Relaxed structures from a DFT study of the reaction AsH3(g) → AsH2* + H* (dissociative adsorption) at the two atoms of one dimer (bare Si and bare Si) on clean Si(001)-2×1, with one C atom just under the site

They can include metastable forms and reference structures, such as a clean host or a free molecule. Learned potentials proposed many of the starting structures, and made any amorphous part.

A slab (AsCH35Si111), relaxed in r2SCAN+rVV10 with the first 64 atoms held:
148
Lattice="15.3748 0 0 0 15.3748 0 0 0 25" pbc="T T F"
H 1.922 0.789 6
H 5.766 0.789 6
H 9.609 0.789 6
H 13.453 0.789 6
H 1.922 3.055 6
H 5.766 3.055 6
H 9.609 3.055 6
H 13.453 3.055 6
H 1.922 4.633 6
H 5.766 4.633 6
H 9.609 4.633 6
H 13.453 4.633 6
H 1.922 6.899 6
H 5.766 6.899 6
H 9.609 6.899 6
H 13.453 6.899 6
H 1.922 8.476 6
H 5.766 8.476 6
H 9.609 8.476 6
H 13.453 8.476 6
H 1.922 10.742 6
H 5.766 10.742 6
H 9.609 10.742 6
H 13.453 10.742 6
H 1.922 12.32 6
H 5.766 12.32 6
H 9.609 12.32 6
H 13.453 12.32 6
H 1.922 14.586 6
H 5.766 14.586 6
H 9.609 14.586 6
H 13.453 14.586 6
Si 1.922 1.922 6.968
Si 5.766 1.922 6.968
Si 9.609 1.922 6.968
Si 13.453 1.922 6.968
Si 1.922 5.766 6.968
Si 5.766 5.766 6.968
Si 9.609 5.766 6.968
Si 13.453 5.766 6.968
Si 1.922 9.609 6.968
Si 5.766 9.609 6.968
Si 9.609 9.609 6.968
Si 13.453 9.609 6.968
Si 1.922 13.453 6.968
Si 5.766 13.453 6.968
Si 9.609 13.453 6.968
Si 13.453 13.453 6.968
Si 0 1.922 8.327
Si 3.844 1.922 8.327
Si 7.687 1.922 8.327
Si 11.531 1.922 8.327
Si 0 5.766 8.327
Si 3.844 5.766 8.327
Si 7.687 5.766 8.327
Si 11.531 5.766 8.327
Si 0 9.609 8.327
Si 3.844 9.609 8.327
Si 7.687 9.609 8.327
Si 11.531 9.609 8.327
Si 0 13.453 8.327
Si 3.844 13.453 8.327
Si 7.687 13.453 8.327
Si 11.531 13.453 8.327
Si 11.535 0.002 9.692
Si 15.296 0.001 9.686
Si 7.677 3.834 9.663
Si 15.37 3.848 9.692
Si 3.928 3.854 9.684
Si 11.593 3.851 9.692
Si 3.889 7.673 9.698
Si 7.64 7.695 9.66
Si 11.56 7.68 9.687
Si 15.33 7.684 9.684
Si 3.89 11.536 9.674
Si 7.668 11.536 9.681
Si 11.574 11.531 9.698
Si 15.334 11.53 9.693
Si 3.845 15.371 9.679
Si 7.617 15.372 9.675
Si 1.979 3.848 10.943
Si 9.62 3.841 10.941
Si 1.915 7.673 10.946
Si 9.578 7.697 10.929
Si 1.937 11.528 10.934
Si 1.877 15.371 10.94
Si 9.56 15.371 10.945
Si 9.615 11.549 10.97
Si 5.833 3.855 11.136
Si 13.488 3.851 11.144
Si 5.797 7.659 11.147
Si 13.445 7.691 11.138
Si 5.78 11.55 11.113
Si 5.724 15.358 11.12
Si 13.411 0.01 11.157
Si 13.456 11.518 11.171
Si 9.564 5.774 12.249
Si 1.916 1.921 12.261
Si 9.568 1.922 12.255
Si 2.038 5.761 12.291
Si 1.916 9.605 12.257
Si 9.617 9.61 12.26
Si 1.907 13.447 12.267
Si 9.578 13.471 12.295
Si 5.738 1.91 12.497
Si 13.471 5.774 12.539
Si 5.731 9.622 12.482
Si 5.757 13.454 12.55
Si 13.434 1.942 12.568
Si 6.119 5.75 12.576
Si 13.415 9.583 12.585
Si 13.435 13.458 12.562
C 7.932 5.732 13.443
Si 11.397 5.778 13.737
Si 7.739 9.513 13.705
Si 0.109 1.83 13.81
Si 7.727 1.897 13.76
Si 3.741 2.017 13.782
Si 11.369 2.044 13.788
Si 3.955 5.654 13.809
Si 0.162 5.869 13.794
Si 0.106 9.488 13.799
Si 11.352 9.537 13.822
Si 3.739 9.72 13.771
Si 3.727 13.336 13.794
Si 11.402 13.374 13.819
Si 0.094 13.557 13.81
Si 7.767 13.59 13.832
Si 8.587 4.053 14.141
Si 8.512 7.337 14.39
Si 10.493 0.024 14.535
Si 1.04 3.851 14.538
Si 2.949 7.653 14.506
Si 0.986 11.523 14.53
Si 8.659 11.523 14.533
Si 2.853 15.369 14.53
Si 10.712 3.946 15.068
Si 10.768 7.6 15.083
Si 10.867 11.473 15.128
Si 3.286 3.844 15.24
Si 0.723 7.676 15.24
Si 0.631 0.004 15.256
Si 8.272 0.088 15.255
Si 3.216 11.52 15.255
As 7.361 7.052 16.539
H 5.869 6.84 16.577
H 7.822 5.91 17.396
H 7.508 8.196 17.491

A slab (AsCH35Si111), relaxed in r2SCAN+rVV10 with the first 64 atoms held:
148
Lattice="15.3748 0 0 0 15.3748 0 0 0 25" pbc="T T F"
H 1.922 0.789 6
H 5.766 0.789 6
H 9.609 0.789 6
H 13.453 0.789 6
H 1.922 3.055 6
H 5.766 3.055 6
H 9.609 3.055 6
H 13.453 3.055 6
H 1.922 4.633 6
H 5.766 4.633 6
H 9.609 4.633 6
H 13.453 4.633 6
H 1.922 6.899 6
H 5.766 6.899 6
H 9.609 6.899 6
H 13.453 6.899 6
H 1.922 8.476 6
H 5.766 8.476 6
H 9.609 8.476 6
H 13.453 8.476 6
H 1.922 10.742 6
H 5.766 10.742 6
H 9.609 10.742 6
H 13.453 10.742 6
H 1.922 12.32 6
H 5.766 12.32 6
H 9.609 12.32 6
H 13.453 12.32 6
H 1.922 14.586 6
H 5.766 14.586 6
H 9.609 14.586 6
H 13.453 14.586 6
Si 1.922 1.922 6.968
Si 5.766 1.922 6.968
Si 9.609 1.922 6.968
Si 13.453 1.922 6.968
Si 1.922 5.766 6.968
Si 5.766 5.766 6.968
Si 9.609 5.766 6.968
Si 13.453 5.766 6.968
Si 1.922 9.609 6.968
Si 5.766 9.609 6.968
Si 9.609 9.609 6.968
Si 13.453 9.609 6.968
Si 1.922 13.453 6.968
Si 5.766 13.453 6.968
Si 9.609 13.453 6.968
Si 13.453 13.453 6.968
Si 0 1.922 8.327
Si 3.844 1.922 8.327
Si 7.687 1.922 8.327
Si 11.531 1.922 8.327
Si 0 5.766 8.327
Si 3.844 5.766 8.327
Si 7.687 5.766 8.327
Si 11.531 5.766 8.327
Si 0 9.609 8.327
Si 3.844 9.609 8.327
Si 7.687 9.609 8.327
Si 11.531 9.609 8.327
Si 0 13.453 8.327
Si 3.844 13.453 8.327
Si 7.687 13.453 8.327
Si 11.531 13.453 8.327
Si 11.535 0.002 9.692
Si 15.296 0.001 9.686
Si 7.677 3.834 9.663
Si 15.37 3.848 9.692
Si 3.928 3.854 9.684
Si 11.593 3.851 9.692
Si 3.888 7.673 9.698
Si 7.64 7.696 9.66
Si 11.56 7.68 9.687
Si 15.33 7.684 9.683
Si 3.89 11.536 9.673
Si 7.668 11.536 9.681
Si 11.574 11.531 9.699
Si 15.334 11.529 9.693
Si 3.845 15.371 9.679
Si 7.616 15.372 9.675
Si 1.979 3.848 10.943
Si 9.62 3.841 10.941
Si 1.915 7.673 10.946
Si 9.578 7.697 10.929
Si 1.937 11.528 10.934
Si 1.877 15.37 10.94
Si 9.559 15.371 10.944
Si 9.615 11.55 10.97
Si 5.833 3.855 11.136
Si 13.487 3.85 11.144
Si 5.797 7.659 11.147
Si 13.445 7.691 11.137
Si 5.78 11.55 11.113
Si 5.724 15.359 11.12
Si 13.411 0.01 11.157
Si 13.456 11.517 11.171
Si 9.564 5.774 12.249
Si 1.916 1.921 12.261
Si 9.567 1.922 12.255
Si 2.038 5.76 12.291
Si 1.915 9.605 12.257
Si 9.617 9.61 12.259
Si 1.907 13.447 12.267
Si 9.578 13.471 12.296
Si 5.738 1.91 12.497
Si 13.471 5.774 12.539
Si 5.731 9.622 12.482
Si 5.757 13.454 12.55
Si 13.434 1.942 12.568
Si 6.119 5.75 12.576
Si 13.415 9.583 12.585
Si 13.435 13.458 12.563
C 7.932 5.733 13.444
Si 11.397 5.777 13.736
Si 7.74 9.513 13.704
Si 0.109 1.83 13.81
Si 7.726 1.898 13.76
Si 3.741 2.017 13.782
Si 11.369 2.044 13.787
Si 3.954 5.654 13.808
Si 0.162 5.87 13.794
Si 0.106 9.488 13.8
Si 11.351 9.536 13.822
Si 3.738 9.719 13.771
Si 3.727 13.336 13.795
Si 11.403 13.374 13.819
Si 0.094 13.557 13.81
Si 7.767 13.59 13.833
Si 8.586 4.054 14.142
Si 8.514 7.337 14.391
Si 10.492 0.024 14.534
Si 1.039 3.851 14.538
Si 2.948 7.653 14.506
Si 0.985 11.523 14.53
Si 8.658 11.524 14.533
Si 2.853 15.369 14.53
Si 10.711 3.945 15.067
Si 10.772 7.598 15.085
Si 10.866 11.473 15.126
Si 3.285 3.843 15.24
Si 0.721 7.676 15.241
Si 0.631 0.005 15.257
Si 8.271 0.088 15.256
Si 3.215 11.52 15.255
H 5.822 6.957 16.519
As 7.325 7.067 16.521
H 7.687 5.875 17.359
H 7.526 8.177 17.503

A slab (CH32Si111), relaxed in r2SCAN+rVV10 with the first 64 atoms held:
144
Lattice="15.3748 0 0 0 15.3748 0 0 0 25" pbc="T T F"
H 1.922 0.789 6
H 5.766 0.789 6
H 9.609 0.789 6
H 13.453 0.789 6
H 1.922 3.055 6
H 5.766 3.055 6
H 9.609 3.055 6
H 13.453 3.055 6
H 1.922 4.633 6
H 5.766 4.633 6
H 9.609 4.633 6
H 13.453 4.633 6
H 1.922 6.899 6
H 5.766 6.899 6
H 9.609 6.899 6
H 13.453 6.899 6
H 1.922 8.476 6
H 5.766 8.476 6
H 9.609 8.476 6
H 13.453 8.476 6
H 1.922 10.742 6
H 5.766 10.742 6
H 9.609 10.742 6
H 13.453 10.742 6
H 1.922 12.32 6
H 5.766 12.32 6
H 9.609 12.32 6
H 13.453 12.32 6
H 1.922 14.586 6
H 5.766 14.586 6
H 9.609 14.586 6
H 13.453 14.586 6
Si 1.922 1.922 6.968
Si 5.766 1.922 6.968
Si 9.609 1.922 6.968
Si 13.453 1.922 6.968
Si 1.922 5.766 6.968
Si 5.766 5.766 6.968
Si 9.609 5.766 6.968
Si 13.453 5.766 6.968
Si 1.922 9.609 6.968
Si 5.766 9.609 6.968
Si 9.609 9.609 6.968
Si 13.453 9.609 6.968
Si 1.922 13.453 6.968
Si 5.766 13.453 6.968
Si 9.609 13.453 6.968
Si 13.453 13.453 6.968
Si 0 1.922 8.327
Si 3.844 1.922 8.327
Si 7.687 1.922 8.327
Si 11.531 1.922 8.327
Si 0 5.766 8.327
Si 3.844 5.766 8.327
Si 7.687 5.766 8.327
Si 11.531 5.766 8.327
Si 0 9.609 8.327
Si 3.844 9.609 8.327
Si 7.687 9.609 8.327
Si 11.531 9.609 8.327
Si 0 13.453 8.327
Si 3.844 13.453 8.327
Si 7.687 13.453 8.327
Si 11.531 13.453 8.327
Si 11.532 0.002 9.695
Si 15.296 0.001 9.684
Si 0.001 3.847 9.689
Si 7.669 3.833 9.659
Si 3.929 3.854 9.686
Si 11.595 3.85 9.689
Si 3.891 7.673 9.698
Si 7.644 7.695 9.667
Si 11.562 7.681 9.689
Si 15.333 7.685 9.682
Si 3.886 11.537 9.673
Si 7.66 11.537 9.678
Si 11.571 11.53 9.697
Si 15.333 11.529 9.692
Si 3.846 15.371 9.681
Si 7.615 15.372 9.677
Si 1.981 3.848 10.946
Si 9.615 3.818 10.925
Si 1.917 7.672 10.946
Si 9.584 7.698 10.941
Si 1.933 11.529 10.936
Si 1.877 15.37 10.938
Si 9.607 11.555 10.96
Si 9.555 15.369 10.952
Si 13.494 3.844 11.138
Si 5.833 3.859 11.142
Si 13.448 7.69 11.135
Si 5.775 11.554 11.113
Si 5.725 15.362 11.125
Si 13.41 0.009 11.155
Si 5.799 7.659 11.152
Si 13.455 11.519 11.168
Si 9.593 5.75 12.239
Si 1.916 1.919 12.261
Si 9.567 1.919 12.263
Si 2.046 5.761 12.293
Si 1.911 9.604 12.256
Si 9.607 9.621 12.266
Si 1.902 13.448 12.267
Si 9.579 13.466 12.296
Si 5.739 1.915 12.504
Si 13.493 5.768 12.528
Si 5.721 9.627 12.481
Si 13.437 1.94 12.565
Si 6.118 5.753 12.587
Si 13.42 9.583 12.581
Si 5.752 13.455 12.554
Si 13.434 13.458 12.56
C 7.935 5.738 13.455
Si 11.428 5.731 13.726
Si 7.712 9.537 13.731
Si 0.11 1.829 13.808
Si 7.728 1.919 13.771
Si 3.738 2.018 13.785
Si 11.375 2.049 13.785
Si 3.956 5.657 13.819
Si 0.172 5.872 13.792
Si 0.105 9.484 13.8
Si 11.358 9.576 13.825
Si 3.729 9.719 13.773
Si 3.719 13.336 13.797
Si 11.403 13.367 13.818
Si 0.09 13.56 13.81
Si 7.764 13.593 13.836
Si 8.647 7.394 14.133
Si 8.6 4.075 14.178
Si 10.502 0.025 14.526
Si 1.041 3.85 14.534
Si 2.943 7.653 14.512
Si 0.974 11.524 14.53
Si 8.688 11.54 14.533
Si 2.848 15.37 14.533
Si 10.767 7.59 14.993
Si 10.735 3.935 15.097
Si 8.282 0.095 15.242
Si 3.28 3.843 15.239
Si 10.893 11.488 15.179
Si 0.626 0.006 15.26
Si 0.714 7.676 15.251
Si 3.201 11.519 15.254
